Relaxed structures from a DFT study of SiHCl adsorbed on Si-terminated C49-TiSi2(021) (axes a < c < b)

They can include metastable forms and reference structures, such as a clean host or a free molecule. Learned potentials proposed many of the starting structures, and made any amorphous part.

A slab (ClHSi61Ti30), relaxed in rev-vdW-DF2 with the first 50 atoms held:
93
Lattice="11.7086 0 0 -1.6479 11.592 0 0 0 25" pbc="T T F"
Si 1.822 2.099 6
Si 10.859 4.418 6
Si 8.188 6.736 6
Si 5.517 9.055 6
Si 2.845 11.373 6
Si 8.806 2.053 6.371
Si 6.135 4.371 6.371
Si 3.464 6.689 6.371
Si 0.793 9.008 6.371
Si 9.83 11.326 6.371
Ti 7.108 0.096 7.026
Ti 4.437 2.414 7.026
Ti 1.766 4.732 7.026
Ti -0.906 7.051 7.026
Ti 8.132 9.369 7.026
Ti 11.299 2.226 7.299
Ti 8.627 4.544 7.299
Ti 5.956 6.863 7.299
Ti 3.285 9.181 7.299
Ti 0.614 11.499 7.299
Si 9.6 0.269 7.954
Si 6.929 2.587 7.954
Si 4.258 4.906 7.954
Si 1.586 7.224 7.954
Si -1.085 9.543 7.954
Si 4.876 0.222 8.325
Si 2.205 2.541 8.325
Si -0.466 4.859 8.325
Si 8.571 7.177 8.325
Si 5.9 9.496 8.325
Si 0.732 0.844 9.162
Si 9.77 3.162 9.162
Si 7.098 5.481 9.162
Si 4.427 7.799 9.162
Si 1.756 10.117 9.162
Si 7.717 0.797 9.533
Si 5.045 3.115 9.533
Si 2.374 5.434 9.533
Si -0.297 7.752 9.533
Si 8.74 10.07 9.533
Ti 3.347 1.158 10.188
Ti 0.676 3.477 10.188
Ti 9.713 5.795 10.188
Ti 7.042 8.114 10.188
Ti 4.371 10.432 10.188
Ti 10.209 0.97 10.46
Ti 7.538 3.289 10.46
Ti 4.866 5.607 10.46
Ti 2.195 7.926 10.46
Ti -0.476 10.244 10.46
Si 5.848 1.335 11.133
Si 3.18 3.656 11.127
Si 0.503 5.966 11.147
Si 9.534 8.3 11.13
Si 6.866 10.602 11.127
Si 1.152 1.332 11.52
Si 10.182 3.628 11.51
Si 7.512 5.957 11.509
Si 4.846 8.282 11.515
Si 2.172 10.604 11.518
Si 6.044 4.259 12.321
Si 3.377 6.584 12.318
Si 0.702 8.915 12.325
Si 9.743 11.236 12.322
Si 8.735 1.955 12.376
Si 3.938 1.826 12.791
Si 1.284 4.134 12.804
Si 10.275 6.508 12.775
Si 7.617 8.764 12.817
Si 4.949 11.099 12.793
Ti 8.582 4.511 13.316
Ti 5.907 6.8 13.329
Ti 3.244 9.13 13.337
Ti 11.248 2.2 13.382
Ti 0.562 11.462 13.351
Ti 6.467 2.043 13.612
Ti 3.798 4.365 13.619
Ti 1.14 6.713 13.6
Ti 10.149 9.019 13.615
Ti 7.474 11.292 13.566
Si -0.5 4.819 14.295
Si 5.806 9.4 14.349
Si 4.795 0.132 14.353
Si 2.176 2.421 14.363
Si 8.492 7.062 14.358
Si 6.237 4.451 14.634
Si 3.55 6.785 14.631
Si 0.871 9.118 14.64
Si 9.87 11.431 14.645
Si 8.87 2.037 14.733
Si 10.655 3.166 15.916
H 9.753 4.051 16.718
Cl 0.103 2.247 17.418

A slab (ClHSi61Ti30), relaxed in rev-vdW-DF2 with the first 50 atoms held:
93
Lattice="11.7086 0 0 -1.6479 11.592 0 0 0 25" pbc="T T F"
Si 1.822 2.099 6
Si 10.859 4.418 6
Si 8.188 6.736 6
Si 5.517 9.055 6
Si 2.845 11.373 6
Si 8.806 2.053 6.371
Si 6.135 4.371 6.371
Si 3.464 6.689 6.371
Si 0.793 9.008 6.371
Si 9.83 11.326 6.371
Ti 7.108 0.096 7.026
Ti 4.437 2.414 7.026
Ti 1.766 4.732 7.026
Ti -0.906 7.051 7.026
Ti 8.132 9.369 7.026
Ti 11.299 2.226 7.299
Ti 8.627 4.544 7.299
Ti 5.956 6.863 7.299
Ti 3.285 9.181 7.299
Ti 0.614 11.499 7.299
Si 9.6 0.269 7.954
Si 6.929 2.587 7.954
Si 4.258 4.906 7.954
Si 1.586 7.224 7.954
Si -1.085 9.543 7.954
Si 4.876 0.222 8.325
Si 2.205 2.541 8.325
Si -0.466 4.859 8.325
Si 8.571 7.177 8.325
Si 5.9 9.496 8.325
Si 0.732 0.844 9.162
Si 9.77 3.162 9.162
Si 7.098 5.481 9.162
Si 4.427 7.799 9.162
Si 1.756 10.117 9.162
Si 7.717 0.797 9.533
Si 5.045 3.115 9.533
Si 2.374 5.434 9.533
Si -0.297 7.752 9.533
Si 8.74 10.07 9.533
Ti 3.347 1.158 10.188
Ti 0.676 3.477 10.188
Ti 9.713 5.795 10.188
Ti 7.042 8.114 10.188
Ti 4.371 10.432 10.188
Ti 10.209 0.97 10.46
Ti 7.538 3.289 10.46
Ti 4.866 5.607 10.46
Ti 2.195 7.926 10.46
Ti -0.476 10.244 10.46
Si 5.843 1.337 11.136
Si 3.171 3.655 11.136
Si 0.509 5.973 11.133
Si 9.537 8.3 11.133
Si 6.867 10.61 11.136
Si 1.143 1.322 11.515
Si 10.168 3.611 11.488
Si 7.487 5.938 11.488
Si 4.843 8.273 11.515
Si 2.176 10.601 11.514
Si 8.71 1.931 12.324
Si 6.028 4.258 12.325
Si 3.37 6.584 12.324
Si 0.706 8.908 12.313
Si 9.739 11.218 12.324
Si 10.296 6.466 12.745
Si 3.925 1.827 12.815
Si 1.29 4.151 12.822
Si 7.623 8.816 12.822
Si 4.951 11.098 12.815
Ti 8.565 4.472 13.277
Ti 3.24 9.133 13.336
Ti 0.572 11.448 13.336
Ti 11.254 2.183 13.357
Ti 5.92 6.812 13.357
Ti 6.467 2.056 13.619
Ti 3.789 4.373 13.617
Ti 1.12 6.706 13.587
Ti 10.176 9.008 13.587
Ti 7.491 11.322 13.617
Si -0.629 4.734 14.302
Si 8.47 6.999 14.302
Si 4.8 0.134 14.364
Si 2.123 2.448 14.37
Si 5.819 9.402 14.37
Si 8.898 2.161 14.641
Si 6.23 4.476 14.641
Si 3.547 6.789 14.638
Si 0.874 9.101 14.629
Si 9.917 11.422 14.638
Si 9.896 6.007 15.951
H 10.685 6.915 16.838
Cl 8.852 4.805 17.32

A slab (ClHSi61Ti30), relaxed in rev-vdW-DF2 with the first 50 atoms held:
93
Lattice="11.7086 0 0 -1.6479 11.592 0 0 0 25" pbc="T T F"
Si 1.822 2.099 6
Si 10.859 4.418 6
Si 8.188 6.736 6
Si 5.517 9.055 6
Si 2.845 11.373 6
Si 8.806 2.053 6.371
Si 6.135 4.371 6.371
Si 3.464 6.689 6.371
Si 0.793 9.008 6.371
Si 9.83 11.326 6.371
Ti 7.108 0.096 7.026
Ti 4.437 2.414 7.026
Ti 1.766 4.732 7.026
Ti -0.906 7.051 7.026
Ti 8.132 9.369 7.026
Ti 11.299 2.226 7.299
Ti 8.627 4.544 7.299
Ti 5.956 6.863 7.299
Ti 3.285 9.181 7.299
Ti 0.614 11.499 7.299
Si 9.6 0.269 7.954
Si 6.929 2.587 7.954
Si 4.258 4.906 7.954
Si 1.586 7.224 7.954
Si -1.085 9.543 7.954
Si 4.876 0.222 8.325
Si 2.205 2.541 8.325
Si -0.466 4.859 8.325
Si 8.571 7.177 8.325
Si 5.9 9.496 8.325
Si 0.732 0.844 9.162
Si 9.77 3.162 9.162
Si 7.098 5.481 9.162
Si 4.427 7.799 9.162
Si 1.756 10.117 9.162
Si 7.717 0.797 9.533
Si 5.045 3.115 9.533
Si 2.374 5.434 9.533
Si -0.297 7.752 9.533
Si 8.74 10.07 9.533
Ti 3.347 1.158 10.188
Ti 0.676 3.477 10.188
Ti 9.713 5.795 10.188
Ti 7.042 8.114 10.188
Ti 4.371 10.432 10.188
Ti 10.209 0.97 10.46
Ti 7.538 3.289 10.46
Ti 4.866 5.607 10.46
Ti 2.195 7.926 10.46
Ti -0.476 10.244 10.46
Si 5.847 1.333 11.139
Si 3.172 3.655 11.134
Si 0.496 5.976 11.139
Si 9.545 8.291 11.136
Si 6.865 10.617 11.136
Si 1.153 1.328 11.512
Si 10.18 3.639 11.514
Si 7.498 5.927 11.487
Si 4.812 8.258 11.487
Si 2.17 10.591 11.514
Si 8.715 1.942 12.323
Si 6.038 4.246 12.325
Si 3.353 6.575 12.325
Si 0.696 8.902 12.323
Si 9.745 11.228 12.309
Si 7.625 8.786 12.749
Si 3.929 1.825 12.813
Si 1.254 4.146 12.813
Si 10.317 6.47 12.837
Si 4.954 11.126 12.836
Ti 11.258 2.176 13.334
Ti 5.885 6.78 13.257
Ti 0.57 11.452 13.334
Ti 8.583 4.496 13.354
Ti 3.243 9.13 13.354
Ti 6.467 2.047 13.618
Ti 3.794 4.372 13.617
Ti 1.117 6.691 13.618
Ti 10.157 9.028 13.589
Ti 7.509 11.326 13.589
Si 8.377 7.049 14.315
Si 5.8 9.286 14.315
Si 4.792 0.13 14.371
Si 2.128 2.453 14.362
Si -0.546 4.763 14.371
Si 8.895 2.147 14.637
Si 6.229 4.486 14.638
Si 3.564 6.798 14.638
Si 0.874 9.108 14.637
Si 9.917 11.426 14.622
Si 7.14 8.227 15.985
H 6.363 7.335 16.904
Cl 8.201 9.447 17.32

A slab (ClHSi61Ti30), relaxed in rev-vdW-DF2 with the first 50 atoms held:
93
Lattice="11.7086 0 0 -1.6479 11.592 0 0 0 25" pbc="T T F"
Si 1.822 2.099 6
Si 10.859 4.418 6
Si 8.188 6.736 6
Si 5.517 9.055 6
Si 2.845 11.373 6
Si 8.806 2.053 6.371
Si 6.135 4.371 6.371
Si 3.464 6.689 6.371
Si 0.793 9.008 6.371
Si 9.83 11.326 6.371
Ti 7.108 0.096 7.026
Ti 4.437 2.414 7.026
Ti 1.766 4.732 7.026
Ti -0.906 7.051 7.026
Ti 8.132 9.369 7.026
Ti 11.299 2.226 7.299
Ti 8.627 4.544 7.299
Ti 5.956 6.863 7.299
Ti 3.285 9.181 7.299
Ti 0.614 11.499 7.299
Si 9.6 0.269 7.954
Si 6.929 2.587 7.954
Si 4.258 4.906 7.954
Si 1.586 7.224 7.954
Si -1.085 9.543 7.954
Si 4.876 0.222 8.325
Si 2.205 2.541 8.325
Si -0.466 4.859 8.325
Si 8.571 7.177 8.325
Si 5.9 9.496 8.325
Si 0.732 0.844 9.162
Si 9.77 3.162 9.162
Si 7.098 5.481 9.162
Si 4.427 7.799 9.162
Si 1.756 10.117 9.162
Si 7.717 0.797 9.533
Si 5.045 3.115 9.533
Si 2.374 5.434 9.533
Si -0.297 7.752 9.533
Si 8.74 10.07 9.533
Ti 3.347 1.158 10.188
Ti 0.676 3.477 10.188
Ti 9.713 5.795 10.188
Ti 7.042 8.114 10.188
Ti 4.371 10.432 10.188
Ti 10.209 0.97 10.46
Ti 7.538 3.289 10.46
Ti 4.866 5.607 10.46
Ti 2.195 7.926 10.46
Ti -0.476 10.244 10.46
Si 5.853 1.335 11.133
Si 3.163 3.661 11.106
Si 0.5 5.971 11.132
Si 9.539 8.289 11.132
Si 6.872 10.608 11.125
Si 1.13 1.316 11.514
Si 10.181 3.63 11.511
Si 7.508 5.946 11.518
Si 4.841 8.281 11.495
Si 2.16 10.58 11.512
Si 8.693 1.947 12.336
Si 3.374 6.593 12.318
Si 0.695 8.888 12.323
Si 9.727 11.215 12.327
Si 6.047 4.267 12.401
Si 3.932 1.829 12.723
Si 1.239 4.137 12.83
Si 10.298 6.462 12.801
Si 7.632 8.786 12.799
Si 4.979 11.084 12.785
Ti 8.614 4.486 13.339
Ti 5.9 6.855 13.318
Ti 3.249 9.093 13.328
Ti 11.224 2.171 13.359
Ti 0.56 11.453 13.353
Ti 3.754 4.366 13.529
Ti 1.128 6.67 13.608
Ti 10.161 9.006 13.607
Ti 7.479 11.321 13.612
Ti 6.4 2.026 13.654
Si 3.08 11.556 14.204
Si 2.146 2.384 14.311
Si -0.551 4.77 14.364
Si 8.503 7.094 14.36
Si 5.829 9.405 14.351
Si 3.565 6.749 14.646
Si 0.872 9.073 14.644
Si 9.889 11.41 14.649
Si 8.853 2.14 14.656
Si 6.34 4.719 14.765
H 5.453 1.786 15.342
Si 4.697 3.191 15.528
Cl 4.456 3.101 17.582

A slab (ClHSi61Ti30), relaxed in rev-vdW-DF2 with the first 50 atoms held:
93
Lattice="11.7086 0 0 -1.6479 11.592 0 0 0 25" pbc="T T F"
Si 1.822 2.099 6
Si 10.859 4.418 6
Si 8.188 6.736 6
Si 5.517 9.055 6
Si 2.845 11.373 6
Si 8.806 2.053 6.371
Si 6.135 4.371 6.371
Si 3.464 6.689 6.371
Si 0.793 9.008 6.371
Si 9.83 11.326 6.371
Ti 7.108 0.096 7.026
Ti 4.437 2.414 7.026
Ti 1.766 4.732 7.026
Ti -0.906 7.051 7.026
Ti 8.132 9.369 7.026
Ti 11.299 2.226 7.299
Ti 8.627 4.544 7.299
Ti 5.956 6.863 7.299
Ti 3.285 9.181 7.299
Ti 0.614 11.499 7.299
Si 9.6 0.269 7.954
Si 6.929 2.587 7.954
Si 4.258 4.906 7.954
Si 1.586 7.224 7.954
Si -1.085 9.543 7.954
Si 4.876 0.222 8.325
Si 2.205 2.541 8.325
Si -0.466 4.859 8.325
Si 8.571 7.177 8.325
Si 5.9 9.496 8.325
Si 0.732 0.844 9.162
Si 9.77 3.162 9.162
Si 7.098 5.481 9.162
Si 4.427 7.799 9.162
Si 1.756 10.117 9.162
Si 7.717 0.797 9.533
Si 5.045 3.115 9.533
Si 2.374 5.434 9.533
Si -0.297 7.752 9.533
Si 8.74 10.07 9.533
Ti 3.347 1.158 10.188
Ti 0.676 3.477 10.188
Ti 9.713 5.795 10.188
Ti 7.042 8.114 10.188
Ti 4.371 10.432 10.188
Ti 10.209 0.97 10.46
Ti 7.538 3.289 10.46
Ti 4.866 5.607 10.46
Ti 2.195 7.926 10.46
Ti -0.476 10.244 10.46
Si 5.847 1.336 11.134
Si 0.512 5.975 11.124
Si 9.531 8.295 11.133
Si 6.866 10.605 11.149
Si 3.178 3.671 11.161
Si 1.142 1.32 11.515
Si 10.187 3.64 11.509
Si 7.525 5.929 11.48
Si 4.82 8.246 11.492
Si 2.15 10.616 11.477
Si 8.717 1.942 12.326
Si 6.022 4.251 12.318
Si 0.695 8.904 12.31
Si 9.726 11.215 12.321
Si 3.426 6.632 12.576
Si 3.944 1.829 12.797
Si 1.264 4.165 12.809
Si 10.287 6.465 12.786
Si 7.619 8.78 12.819
Si 4.956 11.106 12.805
Ti 11.241 2.175 13.335
Ti 8.585 4.489 13.32
Ti 6.03 6.774 13.288
Ti 3.198 9.258 13.266
Ti 0.57 11.431 13.324
Ti 6.471 2.062 13.614
Ti 1.07 6.696 13.598
Ti 10.17 9.007 13.604
Ti 7.483 11.319 13.631
Ti 3.789 4.316 13.712
Si 2.056 2.334 14.242
Si 4.798 0.16 14.342
Si -0.556 4.771 14.333
Si 8.529 7.077 14.341
Si 5.779 9.385 14.43
Si 8.884 2.144 14.644
Si 6.25 4.475 14.625
Si 0.886 9.076 14.633
Si 9.906 11.41 14.637
Si 4.215 7.505 14.86
Si 2.318 6.54 15.843
Cl 3.208 4.561 16.322
H 2.052 7.057 17.227
